Relaxed structures from a DFT study of a free-standing 1.18 nm diameter [111] nanowire of PtAl (P213); 64 atoms per repeat

They can include metastable forms, forms that only their symmetry keeps from distorting, and reference structures, such as a clean host or a free molecule. Many lattices were held, and may come from another functional.

A wire (32 Al and 32 Pt atoms), relaxed in PBEsol:
64
Lattice="8.4479 0 0 0 22.5 0 0 -11.25 19.4856" pbc="T F F"
Al 3.389 3.961 4.517
Pt 2.422 6.232 4.619
Al 0.438 4.759 5.169
Al 3.202 8.617 5.233
Al 0.43 7.509 5.426
Al 6.147 3.695 5.569
Al 7.139 9.676 5.957
Pt 6.929 6.087 6.112
Al 4.384 6.157 6.131
Al 1.631 2.065 6.2
Pt 4.166 2.286 6.154
Pt 1.162 9.727 6.233
Pt 5.151 8.573 6.8
Pt 2.385 4.484 6.912
Pt 8.095 3.211 7.145
Pt 2.312 7.315 7.316
Al 6.104 1.683 7.69
Pt 2.496 0.507 7.884
Pt 5.234 4.316 7.869
Al 0.349 5.686 7.853
Pt 7.97 8.119 7.934
Al 3.193 9.76 7.865
Al 3.254 2.702 8.514
Al 6.001 6.648 8.493
Al 0.632 10.484 8.512
Al 0.437 1.392 8.933
Al 6.04 9.594 8.931
Al 3.263 5.614 8.966
Pt 1.27 3.965 9.536
Al 4.245 0.123 9.633
Pt 6.692 0.324 9.627
Al 7.149 3.937 9.559
Pt 4.097 7.931 9.552
Al 1.456 7.966 9.623
Pt 5.122 2.585 10.16
Pt 7.975 6.334 10.174
Pt 2.387 10.157 10.249
Pt 7.961 9.48 10.537
Pt 2.388 1.494 10.662
Pt 5.165 5.384 10.669
Al 6.039 7.741 11.249
Pt 5.201 10.028 11.212
Pt 8.073 2.145 11.317
Al 3.235 3.799 11.32
Pt 2.389 6.244 11.253
Al 0.506 4.583 11.887
Al 5.968 0.846 11.983
Al 3.276 8.707 12.106
Al 6.186 3.555 12.342
Al 0.461 7.531 12.259
Pt 6.968 5.957 12.764
Pt 1.089 9.765 12.795
Al 7.047 9.899 12.934
Al 1.535 2.156 12.985
Pt 4.13 2.208 12.977
Al 4.24 6.044 13.076
Pt 2.452 4.392 13.733
Pt 5.215 8.276 13.662
Pt 8.13 3.624 13.968
Pt 2.3 7.419 13.998
Pt 5.231 4.281 14.444
Pt 8.005 8.039 14.484
Al 0.576 5.767 14.755
Al 6.177 6.454 15.119

A wire (32 Al and 32 Pt atoms), relaxed in r2SCAN:
64
Lattice="8.4479 0 0 0 22.5 0 0 -11.25 19.4856" pbc="T F F"
Al 3.395 3.948 4.533
Pt 2.441 6.232 4.594
Al 0.453 4.776 5.173
Al 3.186 8.614 5.236
Al 0.447 7.518 5.425
Al 6.151 3.697 5.581
Al 7.128 9.669 5.931
Pt 4.187 2.261 6.138
Pt 6.937 6.095 6.086
Al 4.381 6.164 6.136
Al 1.653 2.059 6.199
Pt 1.146 9.758 6.198
Pt 5.141 8.598 6.781
Pt 2.379 4.48 6.911
Pt 8.108 3.199 7.133
Pt 2.304 7.318 7.323
Al 6.123 1.703 7.709
Al 0.34 5.693 7.849
Al 3.181 9.765 7.84
Pt 2.47 0.488 7.891
Pt 5.23 4.329 7.872
Pt 7.954 8.14 7.922
Al 3.261 2.681 8.504
Al 6.003 6.647 8.489
Al 0.632 10.468 8.497
Al 0.427 1.392 8.935
Al 6.028 9.574 8.943
Al 3.266 5.61 8.966
Pt 1.275 3.965 9.537
Pt 4.102 7.932 9.539
Al 4.249 0.114 9.622
Pt 6.691 0.279 9.608
Al 7.145 3.951 9.562
Al 1.45 7.979 9.626
Pt 5.126 2.573 10.157
Pt 7.972 6.345 10.171
Pt 2.387 10.175 10.221
Pt 7.951 9.483 10.541
Pt 2.386 1.47 10.661
Pt 5.158 5.383 10.696
Pt 2.379 6.25 11.249
Pt 5.197 10.034 11.232
Pt 8.064 2.147 11.317
Al 3.233 3.783 11.322
Al 6.026 7.743 11.254
Al 0.501 4.582 11.89
Al 5.977 0.841 11.956
Al 3.257 8.693 12.089
Al 0.475 7.547 12.286
Al 6.181 3.557 12.365
Pt 6.986 5.972 12.774
Pt 1.097 9.784 12.822
Al 7.056 9.884 12.94
Al 1.533 2.161 12.97
Pt 4.146 2.186 12.974
Al 4.242 6.033 13.085
Pt 2.451 4.379 13.738
Pt 5.194 8.288 13.666
Pt 8.137 3.621 13.984
Pt 2.32 7.409 14.02
Pt 5.234 4.291 14.477
Pt 8.009 8.047 14.525
Al 0.576 5.772 14.754
Al 6.173 6.469 15.113
